Relaxed structures from a DFT study of Ti on Si's site at the Si core of the basal 90° Shockley partial in SiC (P63mc)

They can include metastable forms and reference structures, such as a clean host or a free molecule. Learned potentials proposed many of the starting structures, and made any amorphous part.

The defect in the dipole's cell (C448Si447Ti, charge +2), relaxed in r2SCAN:
896
Lattice="19.5527 -20.1928 -1.5565 17.7566 20.1928 1.5522 0 0 12.3107" pbc="T T T"
Si 8.974 -2.384 -0.186
C 8.889 -5.502 -0.064
C 17.58 -17.964 -0.003
Si 19.376 -17.338 -0.001
C 19.454 -15.448 -0.005
Si 15.943 -14.787 -0.003
Si 21.246 -14.822 -0.008
C 15.969 -12.902 -0.008
C 21.283 -12.921 -0.012
Si 14.208 -12.266 -0.008
Si 19.514 -12.285 -0.01
Si 24.853 -12.314 -0.019
C 14.204 -10.398 -0.012
C 19.52 -10.395 -0.011
C 24.864 -10.401 -0.015
Si 12.429 -9.783 -0.014
Si 17.743 -9.762 -0.011
Si 23.083 -9.759 -0.013
Si 28.432 -9.77 -0.016
C 12.411 -7.913 -0.02
C 17.72 -7.872 -0.012
C 23.075 -7.846 -0.012
C 28.441 -7.837 -0.01
Si 8.882 -7.349 -0.036
Si 14.17 -7.278 -0.013
Si 19.489 -7.241 -0.011
Si 24.856 -7.206 -0.011
Si 30.234 -7.22 -0.013
C 14.13 -5.403 -0.011
C 19.437 -5.351 -0.012
C 24.83 -5.289 -0.008
C 30.261 -5.298 -0.012
Si 10.643 -4.884 -0.02
Si 5.408 -4.811 -0.021
Si 15.874 -4.746 -0.009
Si 21.2 -4.709 -0.014
Si 32.086 -4.708 -0.003
Si 26.618 -4.632 0.027
C 10.652 -3.054 -0.01
C 5.487 -2.925 -0.018
C 15.775 -2.856 -0.003
C 21.089 -2.812 -0.02
C 32.171 -2.798 0
Si 13.989 -2.252 0.001
Si 3.788 -2.238 0.013
Si 19.266 -2.199 -0.012
Si 30.391 -2.157 0.006
Si 24.652 -2.121 0
C 13.788 -0.366 0.025
C 19.064 -0.313 -0.012
C 30.728 -0.263 0.047
C 35.998 -0.303 0.003
Si 32.572 0.373 0.033
C 26.575 -2.688 0.081
C 4.051 -0.346 0.075
Si 5.932 0.243 0.125
Si 11.992 0.229 0.07
Si 27.211 0.547 0.375
Si 9.406 0.205 1.201
C 8.07 -3.026 1.362
Si 25.084 0.535 1.4
C 8.968 2.095 1.413
C 20.23 -17.98 1.541
C 22.118 -15.466 1.533
C 16.807 -15.431 1.533
Si 23.921 -14.852 1.524
Si 18.588 -14.804 1.532
C 13.325 -12.878 1.53
C 18.622 -12.911 1.529
C 23.952 -12.941 1.522
Si 16.859 -12.276 1.529
Si 22.179 -12.296 1.527
C 11.549 -10.405 1.525
C 16.859 -10.396 1.527
C 22.19 -10.395 1.527
C 27.539 -10.412 1.522
Si 9.771 -9.8 1.521
Si 15.085 -9.77 1.527
Si 20.408 -9.762 1.528
Si 25.759 -9.761 1.524
C 9.764 -7.939 1.51
C 15.063 -7.89 1.525
C 20.391 -7.862 1.528
C 25.761 -7.836 1.527
Si 11.529 -7.32 1.525
Si 16.824 -7.254 1.527
Si 22.166 -7.228 1.527
Si 27.547 -7.2 1.533
C 6.255 -5.454 1.516
C 11.508 -5.461 1.528
C 16.773 -5.37 1.529
C 22.119 -5.331 1.526
C 27.557 -5.275 1.543
Si 8.028 -4.874 1.456
Si 13.241 -4.784 1.528
Si 18.526 -4.725 1.528
Si 23.89 -4.681 1.526
Si 29.382 -4.673 1.541
C 2.885 -2.87 1.544
C 13.168 -2.894 1.539
C 18.415 -2.832 1.528
C 23.78 -2.782 1.52
C 29.456 -2.768 1.55
Si 6.371 -2.357 1.527
Si 11.396 -2.309 1.525
Si 16.611 -2.216 1.537
Si 21.939 -2.178 1.521
Si 33.127 -2.189 1.547
C 21.707 -0.293 1.51
C 33.386 -0.29 1.545
Si 19.899 0.329 1.527
Si 35.184 0.338 1.548
C 14.386 2.178 1.547
C 19.73 2.22 1.533
C 24.917 2.384 1.541
Si 5.183 2.796 1.547
Si 10.754 2.756 1.514
Si 16.156 2.821 1.541
Si 21.47 2.867 1.529
C 5.247 4.696 1.537
C 10.688 4.659 1.53
C 16.07 4.712 1.539
C 21.399 4.749 1.537
Si 7.057 5.305 1.509
Si 12.47 5.314 1.538
Si 17.839 5.355 1.538
Si 23.145 5.409 1.542
C 7.077 7.228 1.527
C 12.444 7.225 1.54
C 17.799 7.25 1.54
C 23.119 7.284 1.542
C 28.426 7.328 1.543
Si 10.655 7.849 1.537
Si 16.013 7.868 1.541
Si 21.34 7.89 1.54
Si 26.649 7.925 1.544
C 10.658 9.77 1.542
C 16.007 9.765 1.543
C 21.328 9.766 1.54
C 26.643 9.781 1.536
Si 14.229 10.398 1.544
Si 19.557 10.397 1.542
Si 24.865 10.388 1.538
C 14.249 12.309 1.548
C 19.57 12.288 1.545
C 24.865 12.253 1.534
Si 16.04 12.926 1.548
Si 21.346 12.9 1.542
C 21.387 14.782 1.544
Si 27.661 -2.105 1.601
C 11.156 -0.42 1.591
C 1.338 -0.317 1.558
C 16.398 -0.33 1.553
Si 3.151 0.303 1.572
Si 14.573 0.285 1.58
Si 29.947 0.399 1.588
C 3.35 2.194 1.555
C 30.09 2.288 1.57
Si 31.864 2.905 1.563
Si 26.656 3.007 1.595
C 31.922 4.783 1.55
C 26.665 4.854 1.568
Si 28.422 5.472 1.552
C 16.092 14.824 1.552
Si 17.891 15.448 1.552
C 17.998 17.347 1.56
Si 16.253 17.991 1.56
C 28.181 -0.243 1.73
C 6.742 -0.522 1.76
C 8.275 -0.525 2.471
Si 8.807 -2.356 2.905
Si 8.881 -7.336 3.044
C 8.877 -5.477 3.019
Si 10.617 -4.828 3.048
Si 24.676 -2.127 3.03
C 24.398 -0.242 2.978
Si 22.547 0.361 3.033
Si 7.943 2.718 2.972
C 7.954 4.641 3.026
C 17.573 -17.964 3.076
Si 19.37 -17.338 3.077
C 19.451 -15.447 3.072
Si 15.953 -14.774 3.071
Si 21.243 -14.821 3.069
C 15.976 -12.894 3.069
C 21.281 -12.921 3.066
Si 14.21 -12.268 3.069
Si 19.512 -12.285 3.068
Si 24.855 -12.315 3.059
C 14.206 -10.4 3.067
C 19.519 -10.395 3.067
C 24.866 -10.402 3.063
Si 12.432 -9.788 3.064
Si 17.742 -9.764 3.067
Si 23.083 -9.76 3.065
Si 28.432 -9.769 3.064
C 12.418 -7.923 3.058
C 17.719 -7.873 3.066
C 23.075 -7.847 3.066
C 28.441 -7.837 3.072
Si 14.173 -7.279 3.062
Si 19.488 -7.241 3.066
Si 24.856 -7.207 3.065
Si 30.234 -7.217 3.078
C 14.133 -5.404 3.062
C 19.435 -5.352 3.067
C 24.83 -5.293 3.063
C 30.261 -5.295 3.09
Si 5.408 -4.816 3.066
Si 15.874 -4.744 3.068
Si 21.198 -4.71 3.064
Si 32.087 -4.707 3.081
Si 26.617 -4.634 3.067
C 5.493 -2.939 3.074
C 10.574 -2.935 3.055
C 15.772 -2.852 3.074
C 21.084 -2.815 3.061
C 32.181 -2.806 3.091
C 26.57 -2.696 3.062
Si 3.783 -2.248 3.084
Si 13.98 -2.246 3.083
Si 19.264 -2.199 3.067
Si 30.414 -2.124 3.088
C 13.703 -0.365 3.137
C 3.966 -0.349 3.116
C 19.058 -0.315 3.065
C 30.829 -0.253 3.059
C 36.005 -0.304 3.096
Si 5.764 0.24 3.149
Si 0.51 0.322 3.106
Si 17.252 0.312 3.08
Si 32.574 0.363 3.084
C 6.066 2.131 3.07
C 11.664 2.12 3.085
C 17.075 2.204 3.077
C 22.356 2.246 3.071
C 32.714 2.255 3.089
C 27.529 2.383 3.133
Si 2.49 2.832 3.098
Si 13.455 2.782 3.087
Si 18.827 2.844 3.072
Si 24.065 2.935 3.087
Si 34.492 2.877 3.087
Si 29.276 3.012 3.097
C 13.379 4.68 3.079
C 18.744 4.73 3.076
C 24.031 4.803 3.091
C 29.301 4.857 3.084
Si 9.759 5.276 3.065
Si 15.158 5.334 3.079
Si 20.5 5.375 3.076
Si 31.071 5.447 3.087
Si 25.776 5.458 3.098
C 9.758 7.206 3.075
C 15.123 7.238 3.08
C 20.464 7.262 3.078
C 25.769 7.318 3.086
Si 7.978 7.858 3.069
Si 13.334 7.857 3.081
Si 18.683 7.878 3.079
Si 23.991 7.91 3.081
Si 29.31 7.93 3.082
C 13.332 9.766 3.083
C 18.672 9.765 3.081
C 23.982 9.773 3.077
Si 11.553 10.411 3.083
Si 16.898 10.398 3.083
Si 22.209 10.393 3.079
C 11.568 12.338 3.088
C 16.917 12.298 3.086
C 22.215 12.272 3.08
Si 13.367 12.942 3.088
Si 18.699 12.917 3.085
Si 23.989 12.871 3.073
C 13.412 14.846 3.093
C 18.751 14.808 3.09
Si 20.538 15.427 3.086
Si 15.225 15.459 3.094
C 15.33 17.361 3.099
Si 18.909 17.978 3.1
Si 11.822 0.22 3.186
Si 27.869 0.574 3.417
Si 8.339 0.214 4.293
C 8.056 -3.005 4.495
Si 29.962 0.549 4.485
C 8.796 2.081 4.503
C 20.223 -17.978 4.616
Si 22.037 -17.359 4.616
C 22.116 -15.465 4.607
C 16.802 -15.432 4.611
Si 23.92 -14.851 4.599
Si 18.586 -14.805 4.611
C 13.322 -12.883 4.608
C 18.622 -12.912 4.608
C 23.952 -12.94 4.598
Si 16.858 -12.275 4.608
Si 22.178 -12.296 4.603
C 11.549 -10.406 4.603
C 16.859 -10.395 4.607
C 22.189 -10.396 4.604
C 27.538 -10.413 4.599
Si 9.772 -9.802 4.596
Si 15.084 -9.769 4.605
Si 20.408 -9.761 4.605
Si 25.759 -9.761 4.602
C 9.765 -7.942 4.583
C 15.062 -7.888 4.603
C 20.392 -7.861 4.605
C 25.759 -7.835 4.605
Si 11.527 -7.318 4.588
Si 16.823 -7.253 4.605
Si 22.167 -7.227 4.604
Si 27.541 -7.192 4.609
C 6.256 -5.46 4.598
C 11.507 -5.455 4.581
C 16.772 -5.369 4.606
C 22.124 -5.327 4.603
C 27.531 -5.253 4.618
Si 8.02 -4.865 4.556
Si 13.248 -4.795 4.602
Si 18.526 -4.726 4.606
Si 23.898 -4.677 4.599
Si 29.332 -4.619 4.611
C 2.886 -2.865 4.626
C 13.182 -2.916 4.611
C 18.415 -2.833 4.607
C 23.808 -2.77 4.587
C 29.328 -2.633 4.612
Si 11.415 -2.363 4.625
Si 6.375 -2.298 4.61
Si 16.612 -2.216 4.613
Si 21.947 -2.177 4.594
Si 33.128 -2.182 4.622
C 16.412 -0.33 4.619
C 21.706 -0.294 4.573
C 33.361 -0.285 4.633
Si 14.598 0.288 4.638
Si 19.895 0.329 4.597
Si 35.164 0.34 4.633
Si 25.097 0.39 4.562
C 3.364 2.188 4.64
C 14.401 2.18 4.621
C 19.725 2.22 4.611
C 24.958 2.286 4.615
C 30.144 2.394 4.623
Si 10.685 2.683 4.598
Si 5.203 2.781 4.631
Si 16.164 2.824 4.617
Si 21.462 2.867 4.608
Si 31.896 2.947 4.622
Si 26.659 2.994 4.646
C 10.655 4.618 4.61
C 5.254 4.686 4.617
C 16.075 4.714 4.617
C 21.395 4.75 4.615
C 26.661 4.844 4.637
C 31.941 4.812 4.623
Si 7.064 5.292 4.589
Si 12.453 5.293 4.615
Si 17.841 5.356 4.616
Si 23.138 5.42 4.62
Si 28.422 5.463 4.627
C 7.079 7.22 4.604
C 12.436 7.214 4.617
C 17.801 7.251 4.618
C 23.116 7.291 4.62
C 28.425 7.324 4.622
Si 10.653 7.849 4.615
Si 16.014 7.869 4.619
Si 21.338 7.892 4.618
Si 26.649 7.925 4.622
C 10.657 9.77 4.62
C 16.007 9.765 4.621
C 21.327 9.768 4.618
C 26.643 9.78 4.614
Si 14.23 10.4 4.622
Si 19.556 10.397 4.621
Si 24.866 10.39 4.615
C 14.25 12.309 4.627
C 19.569 12.287 4.624
C 24.866 12.258 4.611
Si 16.041 12.926 4.627
Si 21.345 12.899 4.621
C 16.094 14.823 4.632
C 21.386 14.78 4.623
Si 17.892 15.448 4.631
C 18.002 17.348 4.639
Si 16.256 17.99 4.642
Si 27.371 -2.079 4.651
C 6.592 -0.402 4.69
C 1.351 -0.317 4.655
C 26.863 -0.241 4.72
Si 3.178 0.298 4.675
C 11.026 -0.533 4.835
C 9.483 -0.554 5.512
Si 8.974 -2.385 5.97
Si 15.942 -14.786 6.147
Si 21.244 -14.823 6.148
C 15.969 -12.902 6.146
C 21.281 -12.922 6.144
Si 14.207 -12.266 6.145
Si 19.513 -12.286 6.145
Si 24.852 -12.314 6.136
C 14.204 -10.398 6.143
C 19.519 -10.396 6.145
C 24.864 -10.401 6.141
Si 12.429 -9.784 6.141
Si 17.742 -9.763 6.145
Si 23.082 -9.76 6.143
Si 28.432 -9.769 6.139
C 12.411 -7.913 6.135
C 17.72 -7.872 6.144
C 23.073 -7.849 6.143
C 28.44 -7.836 6.145
Si 8.882 -7.349 6.119
Si 14.17 -7.278 6.142
Si 19.489 -7.241 6.144
Si 24.853 -7.209 6.143
Si 30.231 -7.215 6.14
C 8.889 -5.502 6.092
C 14.13 -5.403 6.145
C 19.437 -5.351 6.144
C 24.823 -5.295 6.145
C 30.254 -5.288 6.139
Si 10.644 -4.884 6.135
Si 5.408 -4.811 6.135
Si 15.874 -4.746 6.146
Si 21.2 -4.709 6.142
Si 32.076 -4.697 6.148
C 10.653 -3.054 6.145
C 5.488 -2.925 6.138
C 21.09 -2.811 6.138
C 32.15 -2.785 6.148
Si 19.266 -2.198 6.145
Si 30.364 -2.126 6.133
C 19.065 -0.313 6.148
C 24.258 -0.265 6.091
C 30.642 -0.226 6.088
Si 22.494 0.355 6.124
Si 32.498 0.38 6.135
C 11.691 2.121 6.141
C 22.353 2.246 6.144
Si 7.954 2.722 6.091
Si 24.066 2.937 6.138
C 7.957 4.644 6.126
Si 9.76 5.28 6.144
Si 7.978 7.858 6.146
C 17.565 -17.963 6.154
Si 19.37 -17.339 6.155
C 19.45 -15.449 6.15
Si 26.607 -4.642 6.171
C 15.776 -2.856 6.152
C 26.546 -2.707 6.214
Si 13.989 -2.252 6.156
Si 3.788 -2.238 6.17
Si 24.636 -2.132 6.152
C 13.788 -0.365 6.18
C 4.051 -0.346 6.232
C 35.987 -0.303 6.175
Si 11.992 0.229 6.225
Si 0.493 0.324 6.182
Si 17.245 0.312 6.162
C 6.098 2.14 6.186
C 17.073 2.204 6.159
C 32.696 2.259 6.163
C 27.516 2.369 6.189
Si 13.467 2.794 6.151
Si 18.827 2.842 6.154
Si 34.485 2.875 6.164
Si 29.264 2.975 6.151
C 13.384 4.687 6.154
C 18.744 4.728 6.155
C 24.031 4.802 6.151
C 29.293 4.832 6.166
Si 15.161 5.337 6.154
Si 20.5 5.374 6.155
Si 31.065 5.439 6.158
Si 25.778 5.455 6.169
C 9.759 7.208 6.152
C 15.125 7.239 6.157
C 20.464 7.262 6.157
C 25.769 7.316 6.162
Si 13.335 7.856 6.155
Si 18.683 7.878 6.158
Si 23.991 7.909 6.158
Si 29.31 7.93 6.159
C 13.334 9.764 6.159
C 18.672 9.765 6.159
C 23.983 9.773 6.155
Si 11.555 10.408 6.16
Si 16.898 10.398 6.161
Si 22.209 10.393 6.157
C 11.573 12.33 6.166
C 16.917 12.298 6.166
C 22.216 12.271 6.158
Si 13.368 12.942 6.168
Si 18.699 12.918 6.164
Si 23.99 12.868 6.152
C 13.414 14.846 6.174
C 18.751 14.81 6.169
Si 20.538 15.43 6.166
Si 15.224 15.461 6.172
C 15.33 17.363 6.179
Si 18.911 17.979 6.183
Si 5.933 0.243 6.281
Si 27.173 0.56 6.378
Si 9.406 0.204 7.356
C 8.07 -3.026 7.517
Si 8.029 -4.874 7.612
Si 29.908 0.44 7.615
Si 25.077 0.53 7.554
C 8.968 2.095 7.569
C 20.225 -17.98 7.695
C 22.117 -15.467 7.688
C 16.799 -15.43 7.689
Si 23.92 -14.853 7.679
Si 18.586 -14.804 7.687
C 13.326 -12.879 7.686
C 18.62 -12.912 7.685
C 23.952 -12.941 7.677
Si 16.857 -12.277 7.684
Si 22.178 -12.297 7.682
C 11.549 -10.407 7.681
C 16.858 -10.397 7.683
C 22.189 -10.396 7.682
C 27.538 -10.412 7.677
Si 9.771 -9.801 7.677
Si 15.084 -9.771 7.682
Si 20.408 -9.762 7.683
Si 25.759 -9.762 7.679
C 9.764 -7.94 7.665
C 15.063 -7.891 7.68
C 20.39 -7.862 7.683
C 25.759 -7.837 7.682
Si 11.529 -7.32 7.68
Si 16.824 -7.254 7.683
Si 22.165 -7.23 7.682
Si 27.544 -7.201 7.687
C 6.255 -5.455 7.671
C 11.508 -5.461 7.683
C 16.773 -5.37 7.684
C 22.119 -5.332 7.682
C 27.549 -5.273 7.695
Si 13.241 -4.784 7.683
Si 18.526 -4.726 7.683
Si 23.889 -4.684 7.683
Si 29.37 -4.671 7.689
C 2.884 -2.87 7.7
C 13.168 -2.895 7.694
C 18.415 -2.832 7.685
C 23.781 -2.784 7.683
C 29.428 -2.755 7.694
Si 6.372 -2.357 7.683
Si 11.396 -2.309 7.68
Si 16.611 -2.216 7.693
Si 21.939 -2.179 7.682
Si 33.094 -2.182 7.695
Si 27.61 -2.138 7.71
C 11.156 -0.42 7.746
C 1.338 -0.317 7.716
C 16.398 -0.331 7.71
C 21.711 -0.294 7.68
C 28.076 -0.285 7.693
C 33.291 -0.278 7.699
Si 3.151 0.303 7.729
Si 14.573 0.285 7.736
Si 19.899 0.329 7.69
Si 35.145 0.344 7.706
C 3.35 2.194 7.711
C 14.386 2.178 7.703
C 19.732 2.22 7.691
C 30.077 2.304 7.7
C 24.929 2.374 7.689
Si 5.183 2.796 7.702
Si 10.754 2.756 7.67
Si 16.156 2.822 7.697
Si 21.471 2.868 7.688
Si 31.863 2.915 7.693
Si 26.666 3.005 7.725
C 5.247 4.696 7.693
C 10.688 4.659 7.686
C 16.07 4.712 7.695
C 21.4 4.749 7.694
C 31.918 4.786 7.701
C 26.666 4.853 7.712
Si 7.057 5.305 7.664
Si 12.47 5.314 7.693
Si 17.838 5.355 7.694
Si 23.146 5.407 7.699
Si 28.422 5.47 7.699
C 7.076 7.227 7.682
C 12.444 7.225 7.695
C 17.799 7.251 7.696
C 23.12 7.283 7.698
C 28.427 7.326 7.699
Si 10.655 7.849 7.693
Si 16.013 7.869 7.697
Si 21.341 7.889 7.696
Si 26.649 7.923 7.7
C 10.657 9.77 7.697
C 16.006 9.765 7.7
C 21.329 9.766 7.696
C 26.644 9.779 7.691
Si 14.229 10.399 7.701
Si 19.557 10.396 7.698
Si 24.866 10.387 7.693
C 14.249 12.31 7.706
C 19.571 12.287 7.701
C 24.865 12.253 7.689
Si 16.04 12.927 7.706
Si 21.347 12.9 7.698
C 16.091 14.826 7.711
C 21.387 14.782 7.7
Si 17.89 15.449 7.71
C 17.995 17.348 7.719
Si 16.248 17.992 7.719
C 6.743 -0.522 7.915
C 8.276 -0.526 8.627
Si 8.808 -2.356 9.06
C 24.457 -0.241 9.147
Si 7.943 2.718 9.127
C 17.565 -17.963 9.229
Si 19.369 -17.338 9.231
C 19.449 -15.448 9.227
Si 15.952 -14.776 9.23
Si 21.243 -14.822 9.225
C 15.973 -12.897 9.226
C 21.28 -12.921 9.221
Si 14.209 -12.268 9.227
Si 19.512 -12.286 9.223
Si 24.855 -12.316 9.214
C 14.206 -10.401 9.222
C 19.519 -10.396 9.223
C 24.866 -10.402 9.218
Si 12.431 -9.788 9.219
Si 17.742 -9.764 9.223
Si 23.083 -9.76 9.22
Si 28.432 -9.769 9.219
C 12.418 -7.923 9.214
C 17.719 -7.873 9.222
C 23.075 -7.848 9.221
C 28.439 -7.835 9.227
Si 8.881 -7.336 9.199
Si 14.173 -7.279 9.217
Si 19.488 -7.242 9.222
Si 24.856 -7.208 9.221
Si 30.231 -7.218 9.231
C 8.877 -5.478 9.174
C 14.133 -5.404 9.218
C 19.435 -5.352 9.223
C 24.831 -5.294 9.22
C 30.253 -5.291 9.242
Si 5.409 -4.817 9.221
Si 10.617 -4.828 9.203
Si 15.873 -4.744 9.223
Si 21.198 -4.711 9.221
Si 32.075 -4.701 9.235
Si 26.617 -4.638 9.227
C 5.493 -2.939 9.229
C 10.575 -2.935 9.21
C 15.772 -2.852 9.229
C 21.084 -2.817 9.219
C 32.147 -2.78 9.245
C 26.577 -2.694 9.227
Si 3.783 -2.248 9.239
Si 13.98 -2.246 9.238
Si 19.264 -2.2 9.224
Si 30.356 -2.158 9.249
Si 24.687 -2.132 9.193
C 19.057 -0.316 9.223
C 35.987 -0.302 9.242
C 30.579 -0.229 9.246
Si 17.251 0.312 9.237
Si 22.564 0.364 9.198
Si 32.529 0.403 9.243
C 6.067 2.13 9.225
C 11.664 2.12 9.241
C 17.076 2.204 9.233
C 22.367 2.246 9.226
C 32.684 2.269 9.244
Si 13.455 2.782 9.243
Si 18.828 2.844 9.229
Si 24.079 2.931 9.246
Si 34.488 2.882 9.242
Si 29.276 3.023 9.23
C 7.954 4.641 9.182
C 13.379 4.681 9.234
C 18.744 4.73 9.231
C 24.038 4.797 9.245
C 29.303 4.856 9.244
Si 9.759 5.276 9.22
Si 15.158 5.334 9.235
Si 20.501 5.375 9.232
Si 31.074 5.449 9.239
C 9.758 7.206 9.23
C 15.123 7.238 9.236
C 20.464 7.262 9.234
C 25.772 7.311 9.242
Si 7.978 7.858 9.225
Si 13.333 7.857 9.236
Si 18.683 7.879 9.234
Si 23.993 7.907 9.237
Si 29.31 7.928 9.238
C 13.331 9.766 9.239
C 18.672 9.765 9.236
C 23.984 9.771 9.233
Si 11.553 10.413 9.237
Si 16.898 10.398 9.238
Si 22.21 10.392 9.235
C 11.566 12.342 9.242
C 16.917 12.298 9.242
C 22.216 12.271 9.236
Si 13.364 12.947 9.243
Si 18.699 12.917 9.241
Si 23.99 12.871 9.228
C 18.751 14.809 9.246
C 13.403 14.857 9.248
Si 20.538 15.428 9.242
Si 15.216 15.466 9.248
C 13.702 -0.365 9.292
C 3.969 -0.35 9.27
Si 5.766 0.24 9.304
Si 11.822 0.22 9.341
Si 0.503 0.323 9.257
C 27.53 2.405 9.265
Si 2.488 2.831 9.253
Si 25.784 5.449 9.254
C 15.308 17.373 9.255
Si 18.908 17.979 9.256
Ti 28.123 0.513 9.506
Si 8.339 0.214 10.449
C 9.765 -7.942 10.738
Si 11.527 -7.318 10.743
C 11.507 -5.456 10.736
Si 8.02 -4.865 10.711
C 8.056 -3.005 10.651
C 23.817 -2.768 10.746
C 21.715 -0.295 10.727
Si 25.182 0.405 10.732
C 8.796 2.081 10.658
Si 7.064 5.292 10.744
C 20.226 -17.978 10.768
Si 22.039 -17.358 10.77
C 22.117 -15.465 10.762
C 16.803 -15.432 10.768
Si 23.92 -14.851 10.754
Si 18.588 -14.805 10.768
C 13.322 -12.885 10.766
C 18.621 -12.912 10.764
C 23.952 -12.94 10.753
Si 16.858 -12.276 10.765
Si 22.179 -12.296 10.759
C 11.549 -10.406 10.758
C 16.859 -10.396 10.762
C 22.19 -10.395 10.76
C 27.538 -10.413 10.755
Si 9.772 -9.802 10.752
Si 15.084 -9.769 10.761
Si 20.409 -9.761 10.761
Si 25.759 -9.761 10.758
C 15.062 -7.888 10.758
C 20.393 -7.86 10.761
C 25.759 -7.835 10.761
Si 16.823 -7.253 10.76
Si 22.169 -7.226 10.76
Si 27.541 -7.193 10.767
C 6.256 -5.461 10.753
C 16.772 -5.37 10.762
C 22.127 -5.326 10.759
C 27.532 -5.253 10.778
Si 13.247 -4.795 10.757
Si 18.525 -4.726 10.761
Si 23.902 -4.675 10.757
Si 29.336 -4.635 10.776
C 2.886 -2.865 10.779
C 13.182 -2.916 10.766
C 18.413 -2.834 10.762
C 29.339 -2.656 10.789
Si 11.415 -2.363 10.78
Si 6.375 -2.298 10.765
Si 16.611 -2.216 10.768
Si 21.953 -2.178 10.75
Si 33.117 -2.185 10.777
Si 27.405 -2.087 10.822
C 6.592 -0.402 10.846
C 1.353 -0.317 10.803
C 16.41 -0.331 10.774
C 33.326 -0.28 10.774
Si 3.179 0.298 10.827
Si 14.597 0.287 10.793
Si 19.9 0.329 10.751
Si 35.159 0.342 10.779
C 3.364 2.188 10.794
C 14.401 2.18 10.776
C 19.729 2.22 10.765
C 24.972 2.289 10.775
C 30.11 2.371 10.796
Si 10.685 2.683 10.754
Si 5.203 2.781 10.786
Si 16.163 2.825 10.772
Si 21.467 2.867 10.764
Si 26.676 2.971 10.818
Si 31.903 2.955 10.792
C 10.655 4.618 10.765
C 5.255 4.686 10.772
C 16.074 4.714 10.772
C 21.398 4.75 10.769
C 26.669 4.831 10.797
C 31.93 4.81 10.784
Si 12.453 5.293 10.77
Si 17.841 5.357 10.771
Si 23.141 5.418 10.774
Si 28.422 5.458 10.793
C 7.079 7.22 10.76
C 12.436 7.214 10.772
C 17.8 7.252 10.773
C 23.117 7.289 10.774
C 28.427 7.319 10.779
Si 10.652 7.85 10.77
Si 16.014 7.869 10.774
Si 21.339 7.892 10.773
Si 26.65 7.921 10.778
C 10.657 9.77 10.774
C 16.007 9.765 10.776
C 21.328 9.767 10.773
C 26.644 9.777 10.769
Si 14.23 10.401 10.776
Si 19.556 10.397 10.776
Si 24.867 10.388 10.77
C 14.249 12.312 10.78
C 19.57 12.287 10.779
C 24.866 12.257 10.766
Si 16.04 12.929 10.781
Si 21.346 12.899 10.776
C 16.091 14.828 10.784
C 21.387 14.78 10.778
Si 17.89 15.45 10.785
C 17.994 17.351 10.793
Si 16.246 17.993 10.793
Si 30.206 0.557 10.871
C 11.026 -0.533 10.99
C 27.002 -0.23 10.973
C 9.483 -0.554 11.668
C 24.285 -0.256 12.232
Si 7.954 2.722 12.247
Si 0.499 0.324 12.328
Si 17.244 0.312 12.315
Si 22.514 0.354 12.269
C 6.098 2.14 12.341
C 11.691 2.121 12.296
C 17.073 2.204 12.313
C 22.357 2.246 12.297
C 32.698 2.257 12.326
Si 13.467 2.794 12.306
Si 18.827 2.842 12.307
Si 24.07 2.938 12.299
Si 34.493 2.878 12.327
C 7.957 4.644 12.281
C 13.383 4.687 12.309
C 18.744 4.729 12.309
C 24.032 4.803 12.306
C 29.295 4.826 12.33
Si 9.76 5.28 12.299
Si 15.161 5.337 12.309
Si 20.501 5.374 12.309
Si 25.781 5.449 12.329
Si 31.063 5.438 12.328
C 9.759 7.208 12.307
C 15.125 7.24 12.312
C 20.465 7.262 12.312
C 25.771 7.312 12.318
Si 7.978 7.858 12.302
Si 13.334 7.856 12.31
Si 18.683 7.878 12.312
Si 23.992 7.907 12.313
Si 29.31 7.93 12.316
C 13.333 9.764 12.313
C 18.672 9.765 12.314
C 23.983 9.771 12.31
Si 11.555 10.408 12.314
Si 16.898 10.398 12.315
Si 22.21 10.392 12.312
C 11.572 12.33 12.319
C 16.917 12.299 12.319
C 22.216 12.271 12.313
Si 13.367 12.942 12.32
Si 18.699 12.918 12.318
Si 23.99 12.868 12.307
C 13.412 14.85 12.323
C 18.75 14.81 12.322
Si 20.538 15.43 12.32
Si 15.222 15.463 12.326
C 15.321 17.368 12.331
Si 18.91 17.979 12.335
C 27.515 2.366 12.382
Si 29.252 2.969 12.369
